Relaxed surfaces of Hg3STe2 (P-4m2)

Miller indices refer to the conventional cell with roughly a = 4.5 Å, c = 18.8 Å. A slab's termination, or an adsorbate's site, needn't be the most stable one. Unless it was free, the lattice is the bulk crystal's, which may come from another functional.

A (117) slab (36 Hg, 12 S and 24 Te atoms), relaxed in r2SCAN+rVV10 with the first 30 atoms held:
72
Lattice="6.3638 0 0 3.1819 29.0391 0 0 0 26.3636" pbc="T T F"
Te 1.591 12.882 11.067
S 7.955 21.315 11.23
Hg 3.182 23.375 11.213
Hg 3.182 15.178 11.332
S 7.955 17.238 11.315
Hg 3.182 19.277 11.273
Te 7.955 25.672 11.478
Hg 3.182 27.968 11.744
Te 4.773 1.234 12.02
Hg 6.364 3.537 12.294
Te 4.773 5.84 12.567
Hg 6.364 8.145 12.843
Te 4.773 10.442 13.109
Hg 6.364 16.836 13.314
S 4.773 18.875 13.272
Hg 6.364 20.935 13.255
Hg 6.364 12.738 13.374
S 4.773 14.798 13.357
Te 4.773 23.231 13.52
Hg 6.364 25.527 13.786
Te 4.773 27.832 14.062
Hg 3.182 1.096 14.335
Te 1.591 3.4 14.609
Hg 3.182 5.705 14.885
Te 1.591 8.001 15.15
S 7.955 16.434 15.313
Hg 3.182 18.494 15.296
Hg 3.182 10.297 15.416
S 1.591 12.357 15.399
Hg 3.182 14.396 15.356
Te 4.511 1.68 7.096
S 7.965 22.026 7.134
S 7.757 26.069 7.127
Te 4.59 6.234 7.627
Hg 8.792 28.296 7.731
Hg 2.976 24.523 7.943
Hg 3.266 20.679 8.033
Hg 5.907 3.836 8.179
Te 4.548 10.753 8.154
Hg 5.929 8.378 8.732
Te 4.372 15.224 8.664
Hg 6.519 21.351 9.049
S 4.861 19.412 9.212
S 4.82 23.615 9.176
Hg 5.853 12.852 9.303
Hg 6.21 25.88 9.294
Te 4.705 28.219 9.367
Hg 3.315 1.484 9.644
Hg 6.251 16.637 9.771
Te 1.616 3.742 9.977
Hg 3.352 6.02 10.141
Te 1.629 8.303 10.536
Hg 3.342 10.556 10.69
Te 8.022 20.844 15.492
Hg 3.335 23.137 16.016
Te 8.098 25.441 15.987
Hg 3.265 27.866 16.547
Te 4.839 1.062 16.597
Hg 5.652 7.824 16.807
Hg 5.889 12.114 16.831
Hg 5.987 16.305 16.843
Hg 6.455 3.538 17.154
Hg 5.908 20.664 17.253
Te 4.438 5.474 17.392
S 4.694 10.084 17.439
S 4.718 14.237 17.373
Te 4.504 18.367 17.808
Hg 6.019 25.24 17.764
Hg 2.601 0.78 18.397
Te 4.712 22.863 18.407
Te 4.68 27.351 18.898
Te 1.911 3.258 19.16

A (117) slab (36 Hg, 12 S and 24 Te atoms), relaxed in r2SCAN+rVV10 with the first 26 atoms held:
72
Lattice="6.3638 0 0 3.1819 29.0391 0 0 0 26.2338" pbc="T T F"
Hg 6.364 25.527 10.937
Te 4.773 27.832 11.213
Hg 3.182 1.096 11.487
Te 1.591 3.4 11.761
Hg 3.182 5.705 12.036
Te 1.591 8.001 12.302
Hg 3.182 18.494 12.448
Hg 3.182 14.396 12.508
S 7.955 16.434 12.465
Hg 3.182 10.297 12.567
S 1.591 12.357 12.55
Te 7.955 20.79 12.713
Hg 3.182 23.087 12.979
Te 7.955 25.392 13.255
Hg 3.182 27.695 13.528
Te 4.773 0.959 13.802
Hg 6.364 3.264 14.078
Te 4.773 5.56 14.344
Hg 6.364 11.955 14.549
S 4.773 13.994 14.507
Hg 6.364 16.054 14.49
Hg 6.364 7.857 14.609
S 4.773 9.917 14.592
Te 4.773 18.35 14.755
Hg 6.364 20.646 15.021
Te 4.773 22.951 15.296
Te 1.89 3.444 7.204
Te 1.477 8.378 7.439
Hg 2.598 5.921 7.947
Te 1.58 12.872 7.889
S 8.16 16.911 8.398
S 7.808 21.018 8.439
Te 7.686 25.719 8.455
Hg 2.85 10.468 8.55
Te 4.422 1.3 8.971
Hg 8.702 23.269 8.98
Hg 3.088 14.824 9.054
Hg 2.804 19.114 9.108
Hg 6.43 3.246 9.217
Hg 8.943 28.017 9.485
Te 4.824 5.7 9.758
Hg 6.464 7.912 9.827
Hg 6.472 16.622 10.151
Hg 6.609 12.521 10.281
Te 4.904 10.321 10.357
Hg 6.169 20.919 10.429
S 4.851 18.701 10.499
S 4.968 14.643 10.648
Te 4.677 23.241 10.628
Hg 6.508 25.256 15.679
Te 4.792 27.523 15.833
Hg 3.292 0.783 16.18
Te 1.507 3.027 16.468
S 1.709 11.698 16.52
Hg 2.881 18.992 16.536
Hg 3.068 5.336 16.551
S 1.636 7.561 16.624
Hg 3.3 9.62 16.732
Hg 3.524 13.75 16.723
Te 1.852 16.097 16.702
Hg 2.679 22.976 17.066
Hg 9.081 27.493 17.625
Te 7.549 20.65 17.68
Hg 6.304 10.859 17.928
Hg 6.062 6.921 17.961
Hg 5.61 2.998 18.118
Hg 6.463 14.799 18.18
Te 7.738 25.099 18.201
Te 4.496 0.562 18.726
S 4.577 5.192 18.716
S 4.806 9.181 18.705
Te 4.654 13.199 19.19
